Relaxed structures: β-Ga2O3/β-Al1.25Ga0.75O3 on β-Al0.5Ga1.5O3(−201)

Each layer is strained to the substrate's lattice, and an alloy is one ordered cell. In a superlattice, the layers' middles were held while the interfaces relaxed.

A superlattice of the two layers (Al15Ga33O72), relaxed in r2SCAN:
120
Lattice="14.5983 0 0 0 3.007 0 5.8416 0 27.8229" pbc="T T T"
O 3.307 0 0.949
O 13.015 0 0.933
O 5.618 1.504 0.92
O 10.653 1.504 0.962
O 8.154 0 1.172
O 0.786 1.504 1.214
Al 14.59 0 1.734
Ga 7.26 1.504 1.728
Ga 3.422 0 2.811
Ga 10.72 1.504 2.825
O 9.812 0 3.381
O 2.519 1.504 3.352
O 14.731 0 3.537
O 5.069 0 3.614
O 7.407 1.504 3.592
O 12.392 1.504 3.584
Al 13.072 0 4.515
Al 8.363 0 4.559
Al 1.107 1.504 4.564
Al 5.721 1.504 4.565
O 1.818 0 5.497
O 6.683 0 5.52
O 9.034 1.504 5.511
O 14.029 1.504 5.502
O 11.619 0 5.703
O 4.239 1.504 5.749
Al 3.423 0 6.27
Ga 10.712 1.504 6.265
Ga 6.835 0 7.379
Ga 14.134 1.504 7.371
O 13.23 0 7.93
O 5.934 1.504 7.911
O 3.548 0 8.077
O 10.828 1.504 8.133
O 15.804 1.504 8.13
O 8.484 0 8.168
Al 11.78 0 9.105
Al 16.486 0 9.059
Al 4.518 1.504 9.103
Al 9.138 1.504 9.112
O 5.226 0 10.044
O 2.847 1.504 10.04
O 10.101 0 10.067
O 12.449 1.504 10.061
O 15.035 0 10.258
O 7.654 1.504 10.307
Al 6.828 0 10.818
Ga 14.126 1.504 10.825
Ga 10.291 0 11.924
Ga 2.975 1.504 11.904
O 16.689 0 12.461
O 9.399 1.504 12.466
O 6.905 0 12.623
O 11.921 0 12.735
O 4.607 1.504 12.716
O 14.22 1.504 12.694
Al 5.26 0 13.655
Ga 15.221 0 13.706
Ga 7.907 1.504 13.673
Al 12.562 1.504 13.689
O 8.574 0 14.704
O 13.471 0 14.686
O 6.173 1.504 14.655
O 15.891 1.504 14.728
O 3.839 0 14.872
O 11.124 1.504 14.882
Ga 10.245 0 15.475
Ga 17.569 1.504 15.477
Ga 13.66 0 16.541
Ga 6.362 1.504 16.518
O 5.508 0 17.119
O 12.805 1.504 17.132
O 10.384 0 17.338
O 15.307 0 17.327
O 8.005 1.504 17.319
O 17.69 1.504 17.339
Ga 4.043 0 18.38
Ga 8.646 0 18.354
Ga 11.343 1.504 18.38
Ga 15.948 1.504 18.358
O 11.981 0 19.417
O 16.904 0 19.39
O 4.682 1.504 19.417
O 9.605 1.504 19.39
O 7.184 0 19.618
O 14.483 1.504 19.618
Ga 13.626 0 20.217
Ga 6.327 1.504 20.217
Ga 17.059 0 21.247
Ga 9.76 1.504 21.247
O 8.903 0 21.846
O 16.202 1.504 21.846
O 18.704 0 22.047
O 11.405 1.504 22.047
O 13.782 0 22.074
O 6.482 1.504 22.074
Ga 7.44 0 23.108
Ga 12.044 0 23.084
Ga 14.743 1.504 23.114
Ga 19.343 1.504 23.084
O 5.7 0 24.12
O 15.386 0 24.144
O 8.078 1.504 24.142
O 13 1.504 24.127
O 10.58 0 24.336
O 17.879 1.504 24.336
Ga 17.033 0 24.947
Ga 9.726 1.504 24.934
Ga 5.819 0 25.979
Ga 13.132 1.504 25.989
O 12.255 0 26.587
O 19.552 1.504 26.572
O 14.811 1.504 26.742
O 7.48 0 26.762
O 17.235 0 26.804
O 9.903 1.504 26.79
Al 10.815 0 27.778
Ga 15.486 0 27.764
Ga 8.133 1.504 27.787
Al 18.168 1.504 27.818
